Relaxed structures from a DFT study of SiN(CH3)2 adsorbed on Si/Ti-terminated Ti5Si3(0001)

They can include metastable forms and reference structures, such as a clean host or a free molecule. Learned potentials proposed many of the starting structures, and made any amorphous part.

A slab (C2H6NSi37Ti54, net moment 0.8 μB), relaxed in rev-vdW-DF2 with the first 48 atoms held:
100
Lattice="12.894 0 0 -6.447 11.1665 0 0 0 25" pbc="T T F"
Si 6.447 0.807 6
Si 2.525 1.458 6
Si 10.369 1.458 6
Ti 0 1.858 6
Ti 4.838 2.793 6
Ti 8.056 2.793 6
Si 0 4.529 6
Si 3.922 5.18 6
Si 8.972 5.18 6
Ti 6.447 5.58 6
Ti -1.609 6.515 6
Ti 1.609 6.515 6
Si 6.447 8.251 6
Si -2.525 8.902 6
Si 2.525 8.902 6
Ti 0 9.303 6
Ti -4.838 10.237 6
Ti 4.838 10.237 6
Ti 4.298 0 7.276
Ti 8.596 0 7.276
Ti -2.149 3.722 7.276
Ti 2.149 3.722 7.276
Ti -4.298 7.444 7.276
Ti 4.298 7.444 7.276
Ti 1.609 0.929 8.552
Ti 11.285 0.929 8.552
Ti 6.447 1.864 8.552
Si 3.922 2.264 8.552
Si 8.972 2.264 8.552
Si 0 2.915 8.552
Ti 4.838 4.651 8.552
Ti 8.056 4.651 8.552
Ti 0 5.586 8.552
Si -2.525 5.987 8.552
Si 2.525 5.987 8.552
Si 6.447 6.637 8.552
Ti -1.609 8.373 8.552
Ti 1.609 8.373 8.552
Ti 6.447 9.308 8.552
Si -3.922 9.709 8.552
Si 3.922 9.709 8.552
Si 0 10.36 8.552
Ti 4.298 0 9.829
Ti 8.596 0 9.829
Ti -2.149 3.722 9.829
Ti 2.149 3.722 9.829
Ti -4.298 7.444 9.829
Ti 4.298 7.444 9.829
Ti 4.875 2.811 11.036
Ti 8.02 2.811 11.034
Ti 6.447 5.551 11.018
Si 6.447 0.765 11.134
Si 2.57 1.485 11.123
Si 10.324 1.485 11.123
Ti 0 1.824 11.085
Si 0 4.502 11.08
Si 3.893 5.197 11.118
Si 8.999 5.196 11.117
Ti -1.582 6.529 11.082
Ti 1.581 6.53 11.081
Si 6.447 8.206 11.119
Si -2.545 8.912 11.072
Si 2.544 8.911 11.071
Ti 0 9.257 11.075
Ti -4.86 10.253 11.093
Ti 4.86 10.253 11.095
Ti -2.115 3.749 12.537
Ti 2.115 3.747 12.537
Ti -4.258 7.473 12.535
Ti 4.258 7.477 12.535
Ti -2.156 11.116 12.536
Ti 2.157 11.113 12.535
Ti 1.605 0.926 13.474
Ti 11.29 0.927 13.475
Si 3.897 2.258 13.54
Si 8.999 2.256 13.537
Ti 4.886 4.634 13.522
Ti 8.004 4.63 13.521
Ti 0 5.564 13.471
Si 6.447 6.658 13.539
Ti -1.638 8.374 13.467
Ti 1.639 8.374 13.467
Ti 6.447 9.312 13.476
Ti 6.449 1.804 13.633
Si 0 2.871 13.706
Si -2.499 6.001 13.688
Si 2.499 6.001 13.684
Si -3.966 9.733 13.726
Si 3.967 9.734 13.73
Si 0 10.287 13.666
Si 6.439 3.695 15.312
N 6.446 1.927 15.853
H 4.338 1.881 16.168
H 8.553 1.905 16.173
H 5.179 0.338 16.472
H 7.729 0.351 16.473
C 5.251 1.433 16.577
C 7.644 1.445 16.579
H 5.327 1.687 17.649
H 7.563 1.698 17.651

A slab (C2H6NSi37Ti54, net moment 0.5 μB), relaxed in rev-vdW-DF2 with the first 48 atoms held:
100
Lattice="12.894 0 0 -6.447 11.1665 0 0 0 25" pbc="T T F"
Si 6.447 0.807 6
Si 2.525 1.458 6
Si 10.369 1.458 6
Ti 0 1.858 6
Ti 4.838 2.793 6
Ti 8.056 2.793 6
Si 0 4.529 6
Si 3.922 5.18 6
Si 8.972 5.18 6
Ti 6.447 5.58 6
Ti -1.609 6.515 6
Ti 1.609 6.515 6
Si 6.447 8.251 6
Si -2.525 8.902 6
Si 2.525 8.902 6
Ti 0 9.303 6
Ti -4.838 10.237 6
Ti 4.838 10.237 6
Ti 4.298 0 7.276
Ti 8.596 0 7.276
Ti -2.149 3.722 7.276
Ti 2.149 3.722 7.276
Ti -4.298 7.444 7.276
Ti 4.298 7.444 7.276
Ti 1.609 0.929 8.552
Ti 11.285 0.929 8.552
Ti 6.447 1.864 8.552
Si 3.922 2.264 8.552
Si 8.972 2.264 8.552
Si 0 2.915 8.552
Ti 4.838 4.651 8.552
Ti 8.056 4.651 8.552
Ti 0 5.586 8.552
Si -2.525 5.987 8.552
Si 2.525 5.987 8.552
Si 6.447 6.637 8.552
Ti -1.609 8.373 8.552
Ti 1.609 8.373 8.552
Ti 6.447 9.308 8.552
Si -3.922 9.709 8.552
Si 3.922 9.709 8.552
Si 0 10.36 8.552
Ti 4.298 0 9.829
Ti 8.596 0 9.829
Ti -2.149 3.722 9.829
Ti 2.149 3.722 9.829
Ti -4.298 7.444 9.829
Ti 4.298 7.444 9.829
Ti 8.03 2.807 11.026
Ti 6.443 5.542 11.033
Si 6.45 0.765 11.095
Si 2.563 1.48 11.101
Si 10.328 1.478 11.121
Ti -0.002 1.824 11.085
Ti 4.884 2.821 11.074
Si 0.001 4.492 11.091
Si 3.886 5.204 11.124
Si 8.995 5.192 11.119
Ti -1.587 6.527 11.087
Ti 1.566 6.531 11.072
Si 6.444 8.201 11.121
Si -2.556 8.919 11.089
Si 2.534 8.909 11.061
Ti -0.009 9.267 11.076
Ti 4.857 10.248 11.088
Ti -4.871 10.252 11.085
Ti 4.298 -0.001 12.537
Ti -2.134 3.741 12.54
Ti 2.164 3.721 12.549
Ti -4.269 7.449 12.536
Ti 4.24 7.485 12.526
Ti 2.156 11.098 12.527
Ti 1.623 0.936 13.469
Ti 11.312 0.917 13.467
Ti 6.505 1.812 13.509
Ti 7.872 4.539 13.461
Ti -0.039 5.558 13.467
Si 6.443 6.669 13.536
Ti -1.641 8.362 13.468
Ti 1.618 8.397 13.462
Ti 6.447 9.325 13.47
Si 9.008 2.229 13.557
Ti 4.757 4.778 13.636
Si 3.988 2.281 13.654
Si 0.008 2.88 13.684
Si -2.533 5.984 13.694
Si 2.431 6.032 13.659
Si -3.952 9.731 13.686
Si 3.966 9.736 13.732
Si -0.014 10.302 13.675
Si 5.929 3.276 15.318
N 4.806 4.599 15.883
H 3.07 3.368 16.034
H 6.416 5.94 16.278
C 3.564 4.181 16.579
H 2.871 5.037 16.62
H 4.79 6.594 16.599
C 5.422 5.694 16.671
H 3.792 3.852 17.608
H 5.509 5.399 17.731
